Relaxed structures: P63mc PbI2(0001) [4H polytype] on R-3m RbLuS2(10-14)

4 cells of PbI2(0001) on 2 of RbLuS2(10-14), with [1-100] along [1-210]; the film is strained by −0.2% and −3.0% in the plane and +1.7% along its normal. The learned potential PET-MAD placed the film on the substrate, for up to three pairs of terminations. DFT then relaxed up to 6 Å on each side of the interface, with the rest of the substrate held and the rest of the film rigid, and the same atoms of each slab alone.

The interface (32 I, 14 Lu, 16 Pb, 14 Rb and 28 S atoms), relaxed in r2SCAN+rVV10:
104
Lattice="7.8972 0 0 0 8.863 0 0 0 60.48" pbc="T T F"
Rb 0.007 7.064 6.843
Rb 3.956 7.064 6.843
S 1.977 0.896 6.901
S 5.925 0.896 6.901
S 1.977 4.453 7.348
S 5.925 4.453 7.348
Lu 0.001 2.577 7.371
Lu 3.949 2.577 7.371
S 0.001 2.658 9.942
S 3.95 2.658 9.942
Rb 1.977 0.02 10.033
Rb 5.926 0.02 10.033
Lu 1.975 4.531 10.047
Lu 5.923 4.531 10.047
S 0 6.333 10.263
S 3.949 6.333 10.263
S 1.974 4.435 12.76
S 5.923 4.435 12.76
Rb 0 1.827 12.996
Rb 3.949 1.827 12.996
Lu 0 6.258 12.996
Lu 3.949 6.258 12.996
S 1.974 8.081 13.231
S 5.923 8.081 13.231
S 0 6.194 15.692
S 3.949 6.194 15.692
Rb 1.974 3.586 15.928
Rb 5.923 3.586 15.928
Lu 1.974 8.017 15.928
Lu 5.923 8.017 15.928
S 0 0.977 16.164
S 3.949 0.977 16.164
S 1.974 7.953 18.625
S 5.923 7.953 18.625
Lu 0 0.913 18.86
Lu 3.949 0.913 18.86
Rb 0 5.345 18.86
Rb 3.949 5.345 18.86
S 1.974 2.736 19.096
S 5.923 2.736 19.096
S 0.002 0.851 21.567
S 3.951 0.852 21.587
Lu 1.976 2.643 21.799
Lu 5.925 2.643 21.798
Rb 1.986 7.143 21.82
Rb 5.916 7.141 21.816
S 0.003 4.499 21.94
S 3.951 4.497 21.928
S 1.977 2.694 24.496
S 5.928 2.694 24.496
Lu 0.005 4.543 24.52
Lu 3.953 4.54 24.493
Rb -0.001 0.062 24.81
S 1.986 6.226 24.967
S 5.921 6.227 24.958
Rb 3.951 0.102 25.084
I 4.009 2.433 28.219
I 0.039 4.622 28.179
I 4.007 6.884 28.298
I 0.098 0.209 28.353
Pb 2.616 4.643 30.139
Pb 6.606 2.469 30.161
Pb 6.587 6.823 30.171
Pb 2.722 0.211 30.257
I 5.332 0.201 32.113
I 1.298 2.462 32.102
I 5.221 4.636 32.089
I 1.337 6.849 32.095
I 7.86 0.217 35.434
I 3.911 2.433 35.434
I 7.86 4.649 35.434
I 3.911 6.865 35.434
Pb 5.251 0.22 37.36
Pb 1.302 2.436 37.36
Pb 5.251 4.651 37.36
Pb 1.302 6.867 37.36
I 2.641 0.218 39.282
I 6.59 2.433 39.282
I 2.641 4.649 39.282
I 6.59 6.865 39.282
I 0.023 0.223 42.612
I 3.971 2.438 42.612
I 0.023 4.654 42.612
I 3.971 6.87 42.612
Pb 2.627 0.223 44.536
Pb 6.575 2.438 44.536
Pb 2.627 4.654 44.536
Pb 6.575 6.87 44.536
I 5.232 0.223 46.457
I 1.283 2.438 46.457
I 5.232 4.654 46.457
I 1.283 6.87 46.457
I 7.823 0.221 49.8
I 3.875 2.437 49.8
I 7.823 4.653 49.8
I 3.875 6.869 49.8
Pb 5.221 0.224 51.718
Pb 1.273 2.44 51.718
Pb 5.221 4.656 51.718
Pb 1.273 6.872 51.718
I 2.616 0.22 53.643
I 6.565 2.435 53.643
I 2.616 4.651 53.643
I 6.565 6.867 53.643

The strained slab of P63mc PbI2(0001) [4H polytype] alone (32 I and 16 Pb atoms), relaxed in r2SCAN+rVV10:
48
Lattice="7.8972 0 0 0 8.863 0 0 0 38.4" pbc="T T F"
I 0.092 0.22 6.502
I 4.04 2.435 6.506
I 0.092 4.648 6.502
I 4.039 6.868 6.501
Pb 2.696 0.223 8.429
Pb 6.647 2.439 8.429
Pb 2.695 4.656 8.428
Pb 6.644 6.87 8.425
I 5.301 0.218 10.35
I 1.352 2.436 10.347
I 5.298 4.654 10.347
I 1.348 6.869 10.348
I 7.884 0.226 13.69
I 3.935 2.442 13.69
I 7.884 4.658 13.69
I 3.935 6.874 13.69
Pb 5.275 0.229 15.615
Pb 1.326 2.445 15.615
Pb 5.275 4.66 15.615
Pb 1.326 6.876 15.615
I 2.665 0.227 17.537
I 6.614 2.442 17.537
I 2.665 4.658 17.537
I 6.614 6.874 17.537
I 0.047 0.232 20.868
I 3.995 2.447 20.868
I 0.047 4.663 20.868
I 3.995 6.879 20.868
Pb 2.651 0.231 22.791
Pb 6.599 2.447 22.791
Pb 2.651 4.663 22.791
Pb 6.599 6.879 22.791
I 5.256 0.231 24.712
I 1.308 2.447 24.712
I 5.256 4.663 24.712
I 1.308 6.879 24.712
I 7.848 0.23 28.056
I 3.899 2.446 28.056
I 7.848 4.662 28.056
I 3.899 6.878 28.056
Pb 5.246 0.233 29.973
Pb 1.297 2.449 29.973
Pb 5.246 4.665 29.973
Pb 1.297 6.88 29.973
I 2.64 0.229 31.899
I 6.589 2.444 31.899
I 2.64 4.66 31.899
I 6.589 6.876 31.899
